Relaxed structures from a DFT study of the reaction O-ZrCl3* + H2O → O-ZrCl2(OH)* + HCl (co-reactant's ligand exchange; following O-H* + ZrCl4 → O-ZrCl3* + HCl; the grafted Zr is bonded to one O and one OH of the surface) on α-cristobalite SiO2(101) with 4.9 single silanols per nm²

They can include metastable forms and reference structures, such as a clean host or a free molecule. Learned potentials proposed many of the starting structures, and made any amorphous part.

A slab (Cl3H15O64Si32Zr), relaxed in r2SCAN+rVV10 with the first 40 atoms held:
115
Lattice="12.8567 0 0 -2.0524 12.6918 0 0 0 22.5" pbc="T T F"
H 7.08 2.814 6
H 3.353 5.987 6
H -0.375 9.16 6
H 8.755 12.333 6
H 1.73 0.184 6.474
H 10.859 3.357 6.474
H 7.132 6.53 6.474
H 3.405 9.703 6.474
O 5.86 1.102 7.332
O 2.133 4.275 7.332
O 11.262 7.448 7.332
O 7.535 10.621 7.332
Si 6.589 2.542 7.355
Si 2.862 5.715 7.355
Si -0.866 8.888 7.355
Si 8.264 12.061 7.355
Si 2.254 0.295 7.843
O 9.267 0.518 7.774
Si 11.383 3.467 7.843
O 5.539 3.691 7.774
Si 7.656 6.64 7.843
O 1.812 6.864 7.774
Si 3.929 9.813 7.843
O 10.941 10.037 7.774
O 0 2.816 7.898
O 9.129 5.989 7.898
O 5.402 9.162 7.898
O 1.675 12.335 7.898
Si 5.232 0.017 8.345
O 2.383 1.84 8.29
Si 1.505 3.19 8.345
O 11.512 5.013 8.29
Si 10.634 6.363 8.345
O 7.785 8.186 8.29
Si 6.907 9.536 8.345
O 4.058 11.358 8.29
O 7.806 2.577 8.414
O 4.078 5.75 8.414
O 0.351 8.923 8.414
O 9.481 12.096 8.414
Si 1.644 8.062 8.845
Si 9.105 1.719 8.857
O 10.408 2.673 8.865
Si 5.378 4.896 8.857
O 6.682 5.847 8.863
O 2.951 9.016 8.866
Si 10.783 11.238 8.853
O -0.774 12.197 8.862
O 5.227 0.653 9.832
O 1.529 3.832 9.819
O 10.65 7.002 9.824
O 6.965 10.163 9.828
O 1.399 7.458 10.32
O 8.911 1.155 10.364
O 5.186 4.366 10.373
O 10.618 10.664 10.353
O 0.066 2.156 11.219
O 9.231 5.318 11.248
O 5.491 8.488 11.207
Si 4.57 0.411 11.284
Si 0.847 3.575 11.253
Si 9.995 6.749 11.273
Si 6.306 9.887 11.267
O 1.727 11.689 11.264
O -0.177 4.775 11.585
O 8.969 7.945 11.618
O 5.275 11.096 11.581
O 3.586 1.623 11.676
Si 1.907 7.646 11.84
Si 9.392 1.347 11.902
Si 5.658 4.567 11.912
Si 11.079 10.875 11.893
O 3.384 7.014 12.001
O 10.868 0.748 12.134
O 7.129 3.955 12.137
O 2.052 9.213 12.203
O -0.312 10.252 12.166
O 9.474 2.904 12.313
Si 4.891 7.485 12.326
O -1.655 12.443 12.262
O 5.762 0.38 12.386
Si 12.418 1.125 12.372
O 2.003 3.594 12.378
Si 8.678 4.306 12.396
O 5.757 6.123 12.353
O 11.165 6.775 12.387
O 7.429 9.888 12.422
Si 1.246 10.601 12.37
Si -0.393 5.887 12.747
Si 5.037 12.225 12.703
O 8.353 0.518 12.843
Si 3.337 2.782 12.791
O 0.894 6.87 12.831
Si 8.783 9.061 12.79
O 10.008 10.114 12.822
O 4.61 3.775 12.852
O 5.006 8.354 13.703
O -0.218 1.83 13.824
O 8.872 5.015 13.848
O 1.628 11.205 13.827
H 5.008 10.472 14.121
O 4.682 11.391 14.107
H 0.651 1.721 14.232
O 2.981 2.159 14.243
H 9.769 5.022 14.208
O -0.739 5.156 14.157
O 8.658 8.369 14.239
H -0.395 4.267 14.299
H 8.5 7.421 14.28
H 4.617 8.047 14.528
H 3.707 1.943 14.847
Zr 2.683 11.568 15.4
Cl 5.636 1.095 15.654
Cl 3.6 9.584 16.349
Cl 0.931 11.877 16.93

A slab (Cl3H15O64Si32Zr), relaxed in r2SCAN+rVV10 with the first 40 atoms held:
115
Lattice="12.8567 0 0 -2.0524 12.6918 0 0 0 22.5" pbc="T T F"
H 7.08 2.814 6
H 3.353 5.987 6
H -0.375 9.16 6
H 8.755 12.333 6
H 1.73 0.184 6.474
H 10.859 3.357 6.474
H 7.132 6.53 6.474
H 3.405 9.703 6.474
O 5.86 1.102 7.332
O 2.133 4.275 7.332
O 11.262 7.448 7.332
O 7.535 10.621 7.332
Si 6.589 2.542 7.355
Si 2.862 5.715 7.355
Si -0.866 8.888 7.355
Si 8.264 12.061 7.355
Si 2.254 0.295 7.843
O 9.267 0.518 7.774
Si 11.383 3.467 7.843
O 5.539 3.691 7.774
Si 7.656 6.64 7.843
O 1.812 6.864 7.774
Si 3.929 9.813 7.843
O 10.941 10.037 7.774
O 0 2.816 7.898
O 9.129 5.989 7.898
O 5.402 9.162 7.898
O 1.675 12.335 7.898
Si 5.232 0.017 8.345
O 2.383 1.84 8.29
Si 1.505 3.19 8.345
O 11.512 5.013 8.29
Si 10.634 6.363 8.345
O 7.785 8.186 8.29
Si 6.907 9.536 8.345
O 4.058 11.358 8.29
O 7.806 2.577 8.414
O 4.078 5.75 8.414
O 0.351 8.923 8.414
O 9.481 12.096 8.414
Si 1.649 8.064 8.849
Si 9.105 1.718 8.856
O 10.407 2.673 8.865
Si 5.379 4.895 8.853
O 6.681 5.849 8.862
O 2.951 9.022 8.864
Si 10.781 11.237 8.855
O -0.775 12.195 8.863
O 5.221 0.663 9.827
O 1.514 3.823 9.826
O 10.651 7.002 9.825
O 6.947 10.193 9.815
O 1.453 7.467 10.336
O 8.906 1.146 10.357
O 5.2 4.341 10.36
O 10.606 10.656 10.353
O 5.468 8.517 11.18
Si 6.265 9.924 11.243
Si 4.546 0.446 11.275
O 0.047 2.176 11.262
Si 0.838 3.591 11.268
O 9.224 5.329 11.255
Si 9.989 6.757 11.271
O 1.687 11.733 11.262
O -0.173 4.808 11.592
O 8.961 7.958 11.602
O 5.232 11.124 11.573
O 3.574 1.673 11.652
Si 9.385 1.341 11.895
Si 5.677 4.569 11.893
Si 1.936 7.694 11.864
Si 11.066 10.864 11.894
O 10.854 0.73 12.131
O 7.139 3.944 12.146
O 3.414 7.094 12.1
O 2.056 9.268 12.197
O -0.323 10.251 12.168
O 9.49 2.9 12.288
O 5.806 6.136 12.269
Si 4.952 7.501 12.342
O -1.674 12.433 12.259
O 5.735 0.421 12.381
Si 12.4 1.115 12.389
O 1.996 3.623 12.392
Si 8.69 4.299 12.397
O 11.152 6.8 12.394
O 7.406 9.943 12.385
Si 1.228 10.641 12.375
Si -0.386 5.93 12.745
Si 8.732 9.083 12.749
Si 5.003 12.254 12.7
O 8.332 0.531 12.836
Si 3.341 2.819 12.786
O 4.61 3.818 12.842
O 0.893 6.918 12.826
O 9.999 10.085 12.828
O 5.155 8.26 13.773
O 1.593 11.259 13.825
O -0.247 1.778 13.859
O 8.92 4.983 13.855
O 4.624 11.445 14.106
O 3.024 2.176 14.237
H 9.816 4.92 14.213
O -0.735 5.218 14.165
H 6.013 8.145 14.202
O 8.379 8.376 14.168
H 4.927 10.522 14.17
H 0.601 1.622 14.293
H -0.284 4.396 14.385
H 8.783 7.524 14.365
H 3.759 2.051 14.854
Zr 2.614 11.726 15.405
Cl 5.683 1.208 15.645
Cl 3.519 9.832 16.47
Cl 0.806 12.166 16.84

A slab (Cl3H15O64Si32Zr), relaxed in r2SCAN+rVV10 with the first 40 atoms held:
115
Lattice="12.8567 0 0 -2.0524 12.6918 0 0 0 22.5" pbc="T T F"
H 7.08 2.814 6
H 3.353 5.987 6
H -0.375 9.16 6
H 8.755 12.333 6
H 1.73 0.184 6.474
H 10.859 3.357 6.474
H 7.132 6.53 6.474
H 3.405 9.703 6.474
O 5.86 1.102 7.332
O 2.133 4.275 7.332
O 11.262 7.448 7.332
O 7.535 10.621 7.332
Si 6.589 2.542 7.355
Si 2.862 5.715 7.355
Si -0.866 8.888 7.355
Si 8.264 12.061 7.355
Si 2.254 0.295 7.843
O 9.267 0.518 7.774
Si 11.383 3.467 7.843
O 5.539 3.691 7.774
Si 7.656 6.64 7.843
O 1.812 6.864 7.774
Si 3.929 9.813 7.843
O 10.941 10.037 7.774
O 0 2.816 7.898
O 9.129 5.989 7.898
O 5.402 9.162 7.898
O 1.675 12.335 7.898
Si 5.232 0.017 8.345
O 2.383 1.84 8.29
Si 1.505 3.19 8.345
O 11.512 5.013 8.29
Si 10.634 6.363 8.345
O 7.785 8.186 8.29
Si 6.907 9.536 8.345
O 4.058 11.358 8.29
O 7.806 2.577 8.414
O 4.078 5.75 8.414
O 0.351 8.923 8.414
O 9.481 12.096 8.414
Si 9.1 1.718 8.851
O 10.407 2.669 8.865
Si 5.379 4.892 8.856
O 6.68 5.849 8.862
Si 1.652 8.069 8.855
O 2.954 9.023 8.862
Si 10.782 11.237 8.852
O -0.776 12.197 8.862
O 5.277 0.655 9.815
O 1.51 3.806 9.84
O 10.641 7 9.828
O 6.929 10.186 9.818
O 8.857 1.14 10.339
O 10.621 10.645 10.348
O 5.196 4.331 10.359
O 1.466 7.545 10.375
Si 4.559 0.483 11.237
O 5.44 8.546 11.228
Si 6.229 9.961 11.247
O -0.053 2.283 11.318
Si 0.839 3.634 11.296
O 9.189 5.361 11.274
Si 9.966 6.782 11.275
O 1.668 11.783 11.26
O 3.578 1.738 11.462
O 5.21 11.178 11.546
O -0.097 4.912 11.603
O 8.954 8.001 11.596
Si 9.332 1.341 11.872
Si 5.648 4.558 11.901
Si 1.921 7.788 11.913
Si 11.033 10.922 11.892
O 10.793 0.693 12.069
O 9.474 2.906 12.241
O 7.118 3.957 12.17
O 3.383 7.174 12.186
O -0.35 10.347 12.235
O -1.716 12.506 12.175
O 5.747 6.129 12.261
O 2.037 9.366 12.279
O 5.702 0.473 12.377
Si 12.311 1.153 12.364
O 1.991 3.585 12.433
Si 8.674 4.301 12.399
O 11.124 6.822 12.405
Si 4.942 7.519 12.389
O 7.376 9.98 12.387
Si 1.196 10.731 12.394
Si 3.348 2.746 12.715
Si 8.707 9.131 12.737
Si 4.957 12.274 12.714
O 8.285 0.568 12.838
O 4.584 3.781 12.841
Si -0.385 6.004 12.765
O 9.963 10.146 12.818
O 0.853 7.041 12.866
O 12.519 1.803 13.84
O 5.2 8.218 13.838
O 8.927 4.944 13.871
O 1.52 11.447 13.868
O 3.186 1.821 14.028
H 2.465 11.381 14.12
O 4.544 11.503 14.089
H 9.832 4.897 14.207
O -0.728 5.279 14.178
H 6.103 8.161 14.181
O 8.355 8.427 14.161
H 4.949 10.65 14.284
H 8.838 7.635 14.415
H -0.176 4.55 14.477
H 12.436 1.213 14.598
Cl -1.247 11.782 15.322
Zr 2.725 0.519 15.387
Cl 2.536 12.506 16.629
Cl 1.77 2.05 16.901

A slab (Cl3H15O64Si32Zr), relaxed in r2SCAN+rVV10 with the first 40 atoms held:
115
Lattice="12.8567 0 0 -2.0524 12.6918 0 0 0 22.5" pbc="T T F"
H 7.08 2.814 6
H 3.353 5.987 6
H -0.375 9.16 6
H 8.755 12.333 6
H 1.73 0.184 6.474
H 10.859 3.357 6.474
H 7.132 6.53 6.474
H 3.405 9.703 6.474
O 5.86 1.102 7.332
O 2.133 4.275 7.332
O 11.262 7.448 7.332
O 7.535 10.621 7.332
Si 6.589 2.542 7.355
Si 2.862 5.715 7.355
Si -0.866 8.888 7.355
Si 8.264 12.061 7.355
Si 2.254 0.294 7.843
O 9.266 0.518 7.774
Si 11.383 3.467 7.843
O 5.539 3.691 7.774
Si 7.656 6.64 7.843
O 1.812 6.864 7.774
Si 3.929 9.813 7.843
O 10.942 10.037 7.774
O 0 2.816 7.898
O 9.129 5.989 7.898
O 5.402 9.162 7.898
O 1.675 12.335 7.898
Si 5.232 0.017 8.345
O 2.383 1.84 8.29
Si 1.505 3.19 8.345
O 11.512 5.013 8.29
Si 10.634 6.363 8.345
O 7.785 8.186 8.29
Si 6.907 9.536 8.345
O 4.058 11.358 8.29
O 7.806 2.577 8.414
O 4.078 5.75 8.414
O 0.351 8.923 8.414
O 9.48 12.096 8.414
Si 1.65 8.064 8.849
Si 9.105 1.717 8.856
O 10.407 2.673 8.865
Si 5.379 4.895 8.854
O 6.681 5.85 8.863
O 2.951 9.022 8.864
Si 10.781 11.237 8.854
O -0.775 12.195 8.863
O 5.223 0.664 9.827
O 1.513 3.825 9.826
O 10.646 7.002 9.825
O 6.948 10.196 9.813
O 1.458 7.468 10.337
O 8.906 1.139 10.355
O 5.201 4.342 10.361
O 10.605 10.657 10.351
O 5.469 8.519 11.178
Si 6.263 9.928 11.239
Si 4.547 0.45 11.274
O 0.04 2.186 11.264
Si 0.835 3.598 11.268
O 9.218 5.337 11.267
Si 9.985 6.764 11.275
O 1.683 11.741 11.26
O 3.577 1.68 11.648
O -0.168 4.821 11.593
O 8.963 7.969 11.609
O 5.227 11.127 11.567
Si 9.384 1.338 11.892
Si 5.677 4.571 11.895
Si 1.939 7.702 11.865
Si 11.067 10.873 11.891
O 10.854 0.728 12.133
O 3.416 7.104 12.113
O 7.137 3.946 12.154
O 2.057 9.278 12.19
O -0.325 10.255 12.167
O -1.67 12.442 12.248
O 9.488 2.899 12.275
O 5.805 6.139 12.269
Si 4.956 7.506 12.344
O 5.733 0.421 12.382
Si 12.398 1.12 12.388
O 1.994 3.626 12.392
Si 8.689 4.297 12.402
O 11.152 6.808 12.395
O 7.403 9.952 12.382
Si 1.226 10.647 12.372
Si -0.385 5.941 12.746
Si 5.001 12.253 12.697
O 8.331 0.529 12.834
Si 3.34 2.822 12.785
O 4.607 3.822 12.844
O 0.894 6.93 12.827
Si 8.731 9.099 12.751
O 9.998 10.099 12.828
O 5.171 8.269 13.772
O 1.591 11.263 13.823
O -0.25 1.776 13.86
O 8.924 4.961 13.867
O 4.626 11.436 14.101
O 3.02 2.174 14.233
H 9.825 4.911 14.215
O -0.739 5.236 14.168
H 6.035 8.155 14.192
O 8.366 8.41 14.176
H 4.927 10.512 14.155
H 0.607 1.644 14.283
H -0.251 4.448 14.426
H 8.828 7.607 14.435
H 3.756 2.04 14.849
Zr 2.618 11.71 15.403
Cl 5.685 1.193 15.646
Cl 3.51 9.799 16.447
Cl 0.817 12.149 16.849

A slab (Cl3H17O65Si32Zr), relaxed in r2SCAN+rVV10 with the first 40 atoms held:
118
Lattice="12.8567 0 0 -2.0524 12.6918 0 0 0 25" pbc="T T F"
H 7.08 2.814 6
H 3.353 5.987 6
H -0.375 9.16 6
H 8.755 12.333 6
H 1.73 0.184 6.474
H 10.859 3.357 6.474
H 7.132 6.53 6.474
H 3.405 9.703 6.474
O 5.86 1.102 7.332
O 2.133 4.275 7.332
O 11.262 7.448 7.332
O 7.535 10.621 7.332
Si 6.589 2.542 7.355
Si 2.862 5.715 7.355
Si -0.866 8.888 7.355
Si 8.264 12.061 7.355
Si 2.254 0.295 7.843
O 9.267 0.518 7.774
Si 11.383 3.467 7.843
O 5.539 3.691 7.774
Si 7.656 6.64 7.843
O 1.812 6.864 7.774
Si 3.929 9.813 7.843
O 10.941 10.037 7.774
O 0 2.816 7.898
O 9.129 5.989 7.898
O 5.402 9.162 7.898
O 1.675 12.335 7.898
Si 5.232 0.017 8.345
O 2.383 1.84 8.29
Si 1.505 3.19 8.345
O 11.512 5.013 8.29
Si 10.634 6.363 8.345
O 7.785 8.186 8.29
Si 6.907 9.536 8.345
O 4.058 11.358 8.29
O 7.806 2.577 8.414
O 4.078 5.75 8.414
O 0.351 8.923 8.414
O 9.481 12.096 8.414
Si 1.653 8.067 8.846
Si 9.107 1.72 8.853
O 10.407 2.677 8.863
Si 5.377 4.889 8.85
O 6.676 5.85 8.863
O 2.953 9.023 8.865
Si 10.783 11.237 8.858
O -0.775 12.196 8.862
O 5.21 0.662 9.825
O 1.513 3.866 9.802
O 10.65 7.011 9.821
O 6.907 10.177 9.825
O 5.191 4.279 10.334
O 1.481 7.487 10.346
O 8.933 1.147 10.355
O 10.624 10.664 10.362
O 0.087 2.192 11.227
Si 0.84 3.625 11.242
O 9.162 5.392 11.249
Si 4.555 0.46 11.286
Si 9.97 6.795 11.265
O 5.446 8.575 11.309
Si 6.25 9.982 11.281
O 1.735 11.723 11.308
O 3.551 1.67 11.641
O -0.203 4.817 11.565
O 8.973 8.025 11.587
O 5.245 11.206 11.603
Si 9.428 1.393 11.88
Si 5.672 4.514 11.863
Si 1.927 7.681 11.884
Si 11.088 10.895 11.903
O 10.892 0.782 12.145
O 7.141 3.907 12.125
O 9.539 2.963 12.223
O 5.804 6.098 12.154
O 3.409 7.113 12.192
O -0.303 10.287 12.198
O -1.651 12.465 12.248
O 2.013 3.697 12.343
O 2.032 9.248 12.297
O 5.758 0.498 12.369
Si 12.443 1.158 12.38
Si 8.678 4.321 12.375
O 11.13 6.807 12.393
Si 4.974 7.452 12.379
O 7.424 10.013 12.39
Si 1.244 10.678 12.452
Si -0.417 5.919 12.736
Si 8.741 9.14 12.742
Si 5.03 12.358 12.72
O 8.373 0.62 12.843
Si 3.308 2.824 12.768
O 4.611 3.785 12.837
O 0.873 6.898 12.822
O 10.018 10.123 12.844
O -0.174 1.847 13.831
O 8.893 4.978 13.845
O 5.238 8.004 13.896
O 1.645 11.258 13.894
H 2.67 9.072 13.991
O -0.769 5.193 14.146
O 8.344 8.419 14.147
H 0.731 1.811 14.18
O 2.864 2.204 14.189
H 9.784 4.91 14.214
H 6.161 8.092 14.182
O 4.698 11.639 14.165
H -0.343 4.354 14.349
H 8.827 7.632 14.419
H 3.519 1.775 14.771
H 5.404 11.443 14.8
H 3.917 8.755 14.866
O 3.036 9.18 14.887
Zr 2.734 11.277 15.585
Cl 5.044 0.965 15.94
Cl 4.669 10.616 16.923
Cl 1.014 10.834 17.108

A slab (Cl3H17O65Si32Zr), relaxed in r2SCAN+rVV10 with the first 40 atoms held:
118
Lattice="12.8567 0 0 -2.0524 12.6918 0 0 0 25" pbc="T T F"
H 7.08 2.814 6
H 3.353 5.987 6
H -0.375 9.16 6
H 8.755 12.333 6
H 1.73 0.184 6.474
H 10.859 3.357 6.474
H 7.132 6.53 6.474
H 3.405 9.703 6.474
O 5.86 1.102 7.332
O 2.133 4.275 7.332
O 11.262 7.448 7.332
O 7.535 10.621 7.332
Si 6.589 2.542 7.355
Si 2.862 5.715 7.355
Si -0.866 8.888 7.355
Si 8.264 12.061 7.355
Si 2.254 0.295 7.843
O 9.267 0.518 7.774
Si 11.383 3.467 7.843
O 5.539 3.691 7.774
Si 7.656 6.64 7.843
O 1.812 6.864 7.774
Si 3.929 9.813 7.843
O 10.941 10.037 7.774
O 0 2.816 7.898
O 9.129 5.989 7.898
O 5.402 9.162 7.898
O 1.675 12.335 7.898
Si 5.232 0.017 8.345
O 2.383 1.84 8.29
Si 1.505 3.19 8.345
O 11.512 5.013 8.29
Si 10.634 6.363 8.345
O 7.785 8.186 8.29
Si 6.907 9.536 8.345
O 4.058 11.358 8.29
O 7.806 2.577 8.414
O 4.078 5.75 8.414
O 0.351 8.923 8.414
O 9.481 12.096 8.414
Si 1.646 8.064 8.847
Si 9.105 1.718 8.859
O 10.407 2.672 8.865
Si 5.378 4.895 8.857
O 6.682 5.846 8.863
O 2.953 9.016 8.866
Si 10.783 11.238 8.853
O -0.775 12.198 8.861
O 5.221 0.656 9.831
O 1.523 3.841 9.815
O 10.642 6.996 9.828
O 6.979 10.173 9.822
O 1.405 7.474 10.329
O 8.91 1.149 10.365
O 5.183 4.359 10.37
O 10.624 10.66 10.352
O 0.061 2.167 11.218
Si 0.842 3.586 11.247
O 5.526 8.463 11.171
Si 4.572 0.41 11.286
O 9.239 5.309 11.27
Si 9.995 6.745 11.281
Si 6.315 9.876 11.253
O 1.724 11.691 11.267
O -0.181 4.786 11.582
O 8.968 7.939 11.631
O 5.266 11.068 11.57
O 3.593 1.622 11.69
Si 9.388 1.329 11.906
Si 5.654 4.559 11.91
Si 1.913 7.665 11.851
Si 11.084 10.88 11.892
O 3.393 7.037 12.006
O 10.87 0.745 12.137
O 7.123 3.943 12.135
O 2.054 9.229 12.227
O -0.309 10.26 12.18
O -1.651 12.451 12.249
O 9.46 2.884 12.326
O 5.761 6.117 12.34
Si 4.911 7.487 12.308
O 5.776 0.365 12.372
Si 12.419 1.13 12.368
O 2.004 3.612 12.364
Si 8.671 4.292 12.406
O 11.169 6.785 12.391
O 7.43 9.886 12.416
Si 1.247 10.618 12.39
Si -0.387 5.896 12.747
Si 5.036 12.194 12.697
O 8.36 0.477 12.843
Si 3.326 2.79 12.792
O 0.901 6.875 12.832
Si 8.788 9.068 12.79
O 10.01 10.123 12.821
O 4.604 3.776 12.855
O 5.058 8.356 13.681
O -0.21 1.826 13.824
O 1.631 11.247 13.837
O 8.854 4.987 13.866
H 4.999 10.398 14.036
O 4.684 11.323 14.089
H 0.68 1.754 14.197
O 2.923 2.187 14.24
H 9.758 5.04 14.205
O -0.731 5.161 14.156
H -0.387 4.271 14.291
H 8.403 7.474 14.302
O 8.678 8.394 14.252
H 4.456 8.19 14.422
H 3.637 1.857 14.808
Zr 2.727 11.457 15.425
Cl 5.56 1.095 15.515
Cl 3.051 9.076 15.89
Cl 1.015 11.81 17.012
O 4.372 11.426 17.084
H 4.573 12.247 17.545
H 4.398 10.691 17.705

A slab (Cl3H17O65Si32Zr), relaxed in r2SCAN+rVV10 with the first 40 atoms held:
118
Lattice="12.8567 0 0 -2.0524 12.6918 0 0 0 25" pbc="T T F"
H 7.08 2.814 6
H 3.353 5.987 6
H -0.375 9.16 6
H 8.755 12.333 6
H 1.73 0.184 6.474
H 10.859 3.357 6.474
H 7.132 6.53 6.474
H 3.405 9.703 6.474
O 5.86 1.102 7.332
O 2.133 4.275 7.332
O 11.262 7.448 7.332
O 7.535 10.621 7.332
Si 6.589 2.542 7.355
Si 2.862 5.715 7.355
Si -0.866 8.888 7.355
Si 8.264 12.061 7.355
Si 2.254 0.295 7.843
O 9.267 0.518 7.774
Si 11.383 3.467 7.843
O 5.539 3.691 7.774
Si 7.656 6.64 7.843
O 1.812 6.864 7.774
Si 3.929 9.813 7.843
O 10.941 10.037 7.774
O 0 2.816 7.898
O 9.129 5.989 7.898
O 5.402 9.162 7.898
O 1.675 12.335 7.898
Si 5.232 0.017 8.345
O 2.383 1.84 8.29
Si 1.505 3.19 8.345
O 11.512 5.013 8.29
Si 10.634 6.363 8.345
O 7.785 8.186 8.29
Si 6.907 9.536 8.345
O 4.058 11.358 8.29
O 7.806 2.577 8.414
O 4.078 5.75 8.414
O 0.351 8.923 8.414
O 9.481 12.096 8.414
Si 1.647 8.063 8.84
Si 9.106 1.719 8.855
O 10.407 2.675 8.864
Si 5.376 4.891 8.852
O 6.68 5.846 8.864
O 2.951 9.018 8.868
Si 10.784 11.238 8.853
O -0.774 12.199 8.86
O 5.239 0.668 9.824
O 1.531 3.856 9.809
O 10.634 6.999 9.83
O 6.939 10.171 9.827
O 5.171 4.31 10.344
O 1.42 7.448 10.317
O 8.93 1.143 10.358
O 10.643 10.662 10.355
O 0.079 2.215 11.237
Si 4.588 0.448 11.281
Si 0.872 3.626 11.255
O 9.243 5.368 11.334
Si 10.009 6.794 11.305
O 5.506 8.508 11.256
Si 6.295 9.92 11.281
O 1.752 11.723 11.272
O -0.126 4.848 11.597
O 5.263 11.129 11.603
O 3.592 1.655 11.656
O 9.006 8.009 11.654
Si 1.958 7.67 11.818
Si 9.434 1.358 11.886
Si 5.688 4.52 11.866
Si -1.731 10.903 11.886
O 3.42 7.025 12.017
O 10.907 0.752 12.124
O 7.153 3.881 12.055
O 5.825 6.088 12.226
O 2.102 9.239 12.163
O -0.267 10.276 12.174
O -1.602 12.479 12.216
O 9.53 2.918 12.267
Si 4.952 7.436 12.341
O 5.779 0.438 12.382
Si 12.453 1.148 12.366
O 2.044 3.659 12.362
Si 8.675 4.285 12.405
O 11.208 6.835 12.392
O 7.447 9.958 12.409
Si 1.295 10.628 12.373
Si 5.05 12.284 12.706
O 8.393 0.544 12.838
Si 3.35 2.806 12.78
Si -0.35 5.952 12.76
Si 8.803 9.147 12.802
O 10.057 10.163 12.837
O 4.646 3.771 12.851
O 0.933 6.959 12.861
O -0.181 1.821 13.831
O 5.151 8.074 13.818
O 1.707 11.17 13.84
O 8.741 4.884 13.905
H 0.715 1.767 14.194
O 2.931 2.181 14.211
O -0.647 5.242 14.187
O 4.695 11.546 14.155
H -0.356 4.332 14.312
H 9.599 5.111 14.278
H 4.371 8.276 14.349
O 8.674 8.521 14.282
H 7.868 8.047 14.504
H 1.781 8.432 14.63
H 5.414 11.12 14.645
H 3.591 1.752 14.779
O 2.574 8.772 15.073
Zr 2.739 11.176 15.509
H 2.61 8.347 15.941
Cl 5.057 0.799 16.048
Cl 4.568 10.128 16.743
Cl 1.001 10.741 17.043

A slab (Cl3H17O65Si32Zr), relaxed in r2SCAN+rVV10 with the first 40 atoms held:
118
Lattice="12.8567 0 0 -2.0524 12.6918 0 0 0 25" pbc="T T F"
H 7.08 2.814 6
H 3.353 5.987 6
H -0.375 9.16 6
H 8.755 12.333 6
H 1.73 0.184 6.474
H 10.859 3.357 6.474
H 7.132 6.53 6.474
H 3.405 9.703 6.474
O 5.86 1.102 7.332
O 2.133 4.275 7.332
O 11.262 7.448 7.332
O 7.535 10.621 7.332
Si 6.589 2.542 7.355
Si 2.862 5.715 7.355
Si -0.866 8.888 7.355
Si 8.264 12.061 7.355
Si 2.254 0.294 7.843
O 9.266 0.518 7.774
Si 11.383 3.467 7.843
O 5.539 3.691 7.774
Si 7.656 6.64 7.843
O 1.812 6.864 7.774
Si 3.929 9.813 7.843
O 10.942 10.037 7.774
O 0 2.816 7.898
O 9.129 5.989 7.898
O 5.402 9.162 7.898
O 1.675 12.335 7.898
Si 5.232 0.017 8.345
O 2.383 1.84 8.29
Si 1.505 3.19 8.345
O 11.512 5.013 8.29
Si 10.634 6.363 8.345
O 7.785 8.186 8.29
Si 6.907 9.536 8.345
O 4.058 11.358 8.29
O 7.806 2.577 8.414
O 4.078 5.75 8.414
O 0.351 8.923 8.414
O 9.48 12.096 8.414
Si 1.65 8.062 8.85
Si 9.107 1.72 8.853
O 10.407 2.677 8.864
Si 5.377 4.891 8.851
O 6.677 5.851 8.863
O 2.952 9.02 8.864
Si 10.784 11.237 8.859
O -0.776 12.199 8.861
O 5.214 0.672 9.821
O 1.514 3.863 9.805
O 10.639 7.015 9.821
O 6.914 10.188 9.821
O 5.197 4.299 10.344
O 1.469 7.442 10.33
O 8.931 1.146 10.356
O 10.639 10.665 10.366
O 0.049 2.237 11.244
Si 0.827 3.658 11.242
Si 4.534 0.497 11.274
O 9.147 5.418 11.267
Si 9.958 6.82 11.267
O 5.43 8.599 11.289
Si 6.239 10.001 11.267
O 1.672 11.792 11.303
O -0.194 4.872 11.55
O 3.562 1.737 11.614
O 8.965 8.056 11.584
O 5.233 11.23 11.572
Si 9.411 1.404 11.884
Si 5.665 4.553 11.874
Si 1.92 7.718 11.86
Si 11.09 10.917 11.909
O 2.05 9.3 12.112
O 10.873 0.799 12.172
O 9.515 2.977 12.215
O 7.126 3.94 12.161
O 5.799 6.138 12.163
O 3.39 7.109 12.159
O -0.31 10.314 12.246
O -1.662 12.495 12.226
O 5.73 0.512 12.37
Si 12.427 1.181 12.386
O 1.991 3.722 12.357
Si 8.67 4.342 12.389
O 11.117 6.839 12.397
Si 4.94 7.48 12.351
O 7.4 10.032 12.39
Si 1.259 10.676 12.414
Si -0.414 5.969 12.726
Si 8.728 9.171 12.739
Si 5.006 12.368 12.696
O 8.345 0.633 12.842
Si 3.302 2.864 12.761
O 4.592 3.84 12.849
O 0.856 6.969 12.824
O 9.999 10.161 12.841
O -0.176 1.853 13.845
O 8.905 4.978 13.865
O 5.157 8.06 13.872
O 1.714 11.223 13.861
O -0.755 5.221 14.13
O 8.332 8.458 14.148
O 4.676 11.617 14.135
H 0.735 1.822 14.176
O 2.873 2.212 14.174
H 9.811 4.945 14.201
H 6.064 8.182 14.19
H -0.339 4.371 14.309
H 8.83 7.689 14.441
H 3.516 1.752 14.742
H 3.822 8.612 14.699
H 5.39 11.43 14.767
O 2.943 8.937 15.018
Zr 2.771 11.177 15.53
H 2.728 8.42 15.804
Cl 4.873 0.831 16.08
Cl 4.784 10.602 16.841
Cl 1.13 10.453 17.06
